Relaxed structures from a DFT study of the etch step HCl(g) → Cl (on 2 Zr) + H (on 1 O) (HCl splitting its H-Cl bond, starting over Zr and O) on bare monoclinic ZrO2(001)

They can include metastable forms, forms that only their symmetry keeps from distorting, and reference structures, such as a clean host or a free molecule. Many lattices were held, and may come from another functional. Learned potentials proposed many of the starting structures, and made any amorphous part.

A slab (1 Cl, 1 H, 64 O and 32 Zr atoms), relaxed in r2SCAN+rVV10 with the first 24 atoms held:
98
Lattice="10.2553 0 0 0 10.4642 0 0 0 25" pbc="T T F"
O 4.068 3.734 6
O 9.196 3.734 6
O 4.068 8.966 6
O 9.196 8.966 6
O 1.314 1.067 6.239
O 6.441 1.067 6.239
O 1.314 6.299 6.239
O 6.441 6.299 6.239
Zr 2.827 5.001 6.896
Zr 7.954 5.001 6.896
Zr 2.827 10.233 6.896
Zr 7.954 10.233 6.896
Zr 0.121 2.426 7.085
Zr 5.249 2.426 7.085
Zr 0.121 7.658 7.085
Zr 5.249 7.658 7.085
O 1.55 3.726 7.686
O 6.678 3.726 7.686
O 1.55 8.959 7.686
O 6.678 8.959 7.686
O 3.697 1.302 7.989
O 8.825 1.302 7.989
O 3.697 6.534 7.989
O 8.825 6.534 7.989
O 3.946 3.986 8.614
O 9.075 3.998 8.625
O 3.934 9.218 8.623
O 9.08 9.224 8.621
O 6.069 1.575 8.943
O 0.939 1.571 8.961
O 0.937 6.809 8.955
O 6.071 6.805 8.955
Zr 7.612 2.841 9.507
Zr 2.472 2.852 9.511
Zr 2.471 8.076 9.525
Zr 7.613 8.082 9.513
Zr 4.805 0.247 9.788
Zr 9.942 0.238 9.824
Zr 4.812 5.473 9.797
Zr 9.927 5.491 9.813
O 6.335 9.41 10.339
O 1.209 4.197 10.36
O 6.333 4.157 10.363
O 1.189 9.372 10.42
O 3.267 1.34 10.725
O 8.41 1.338 10.723
O 3.301 6.584 10.726
O 8.423 6.592 10.735
O 3.591 3.915 11.251
O 8.717 3.912 11.275
O 3.591 9.152 11.281
O 8.729 9.155 11.266
O 0.541 1.089 11.627
O 5.667 1.08 11.569
O 5.684 6.289 11.609
O 0.585 6.368 11.622
Zr 2.055 5.004 12.176
Zr 7.169 4.969 12.198
Zr 2.066 10.26 12.221
Zr 7.188 10.269 12.164
Zr 4.386 2.376 12.447
Zr 9.492 2.391 12.502
Zr 4.44 7.648 12.46
Zr 9.541 7.651 12.497
O 0.783 3.706 13.046
O 6.003 8.879 13.017
O 5.93 3.634 13.076
O 0.674 9.131 13.236
O 7.986 1.293 13.337
O 8.155 6.398 13.342
O 2.944 1.249 13.364
O 2.955 6.503 13.362
O 3.201 3.899 13.975
O 3.239 9.139 14.035
O 8.386 9.051 13.996
O 8.32 3.836 14.07
O 5.362 1.393 14.159
O 0.252 1.456 14.249
O 5.426 6.668 14.205
O 0.294 6.723 14.284
Zr 6.783 2.621 14.905
Zr 1.619 2.809 14.901
Zr 1.908 7.793 14.919
Zr 6.786 7.999 14.903
Zr 9.733 10.24 14.944
Zr 4.252 5.312 15.025
Zr 9.223 5.429 15.062
Zr 4.131 0.259 15.213
O 5.751 4.155 15.68
O 5.529 9.228 15.748
O 0.434 4.153 15.782
O 8.311 1.03 15.941
O 0.761 9.15 15.926
O 2.7 1.464 15.953
O 3.013 6.533 16.01
O 8.002 6.709 15.966
H 7.846 0.811 16.763
Cl 5.628 1.511 17.082

A slab (1 Cl, 1 H, 64 O and 32 Zr atoms), relaxed in r2SCAN+rVV10 with the first 24 atoms held:
98
Lattice="10.2553 0 0 0 10.4642 0 0 0 25" pbc="T T F"
O 4.068 3.734 6
O 9.196 3.734 6
O 4.068 8.966 6
O 9.196 8.966 6
O 1.314 1.067 6.239
O 6.441 1.067 6.239
O 1.314 6.299 6.239
O 6.441 6.299 6.239
Zr 2.827 5.001 6.896
Zr 7.954 5.001 6.896
Zr 2.827 10.233 6.896
Zr 7.954 10.233 6.896
Zr 0.121 2.426 7.085
Zr 5.249 2.426 7.085
Zr 0.121 7.658 7.085
Zr 5.249 7.658 7.085
O 1.55 3.726 7.686
O 6.678 3.726 7.686
O 1.55 8.959 7.686
O 6.678 8.959 7.686
O 3.697 1.302 7.989
O 8.825 1.302 7.989
O 3.697 6.534 7.989
O 8.825 6.534 7.989
O 3.955 3.994 8.606
O 9.079 3.995 8.606
O 3.958 9.224 8.601
O 9.076 9.225 8.614
O 0.93 1.583 8.968
O 6.062 1.577 8.956
O 0.925 6.817 8.983
O 6.059 6.809 8.971
Zr 2.5 2.833 9.502
Zr 7.621 2.834 9.498
Zr 2.498 8.071 9.495
Zr 7.616 8.071 9.511
Zr 4.812 0.238 9.805
Zr 9.934 0.241 9.81
Zr 4.802 5.47 9.82
Zr 9.935 5.462 9.821
O 1.223 4.17 10.349
O 1.225 9.413 10.337
O 6.339 4.162 10.363
O 6.352 9.407 10.355
O 3.278 1.319 10.715
O 8.395 1.321 10.717
O 3.259 6.562 10.737
O 8.382 6.55 10.757
O 3.627 3.904 11.222
O 8.748 3.894 11.21
O 3.602 9.121 11.218
O 8.735 9.111 11.247
O 5.69 1.09 11.62
O 0.531 1.054 11.655
O 0.488 6.248 11.689
O 5.649 6.305 11.654
Zr 7.223 5.004 12.146
Zr 2.069 10.213 12.137
Zr 2.066 4.964 12.177
Zr 7.218 10.245 12.165
Zr 9.54 2.435 12.491
Zr 4.495 2.459 12.477
Zr 4.35 7.619 12.487
Zr 9.51 7.621 12.517
O 0.788 8.896 13.005
O 0.858 3.631 13.069
O 5.975 3.733 13.078
O 5.822 9.022 13.06
O 8.115 1.243 13.337
O 2.955 1.279 13.321
O 2.865 6.467 13.371
O 7.952 6.519 13.425
O 3.241 3.902 13.904
O 8.357 3.973 13.89
O 3.152 9.169 13.928
O 8.265 9.175 13.935
O 5.373 1.588 14.312
O 5.245 6.782 14.316
O 0.217 1.543 14.357
O 0.112 6.772 14.391
Zr 1.927 2.494 14.741
Zr 1.565 8.087 14.919
Zr 6.689 8.097 14.859
Zr 4.233 0.126 14.991
Zr 6.801 2.964 15.025
Zr 9.133 0.24 15.066
Zr 3.937 5.502 15.104
Zr 8.901 5.584 15.136
O 5.324 4.192 15.773
O 0.364 9.426 15.76
O 5.585 9.401 15.846
O 2.927 1.273 15.949
O 7.826 1.392 15.945
O 2.79 6.887 15.998
O 7.842 6.958 16.03
Cl 0.929 4.287 16.27
O 7.949 4.207 16.432
H 7.394 4.598 17.116
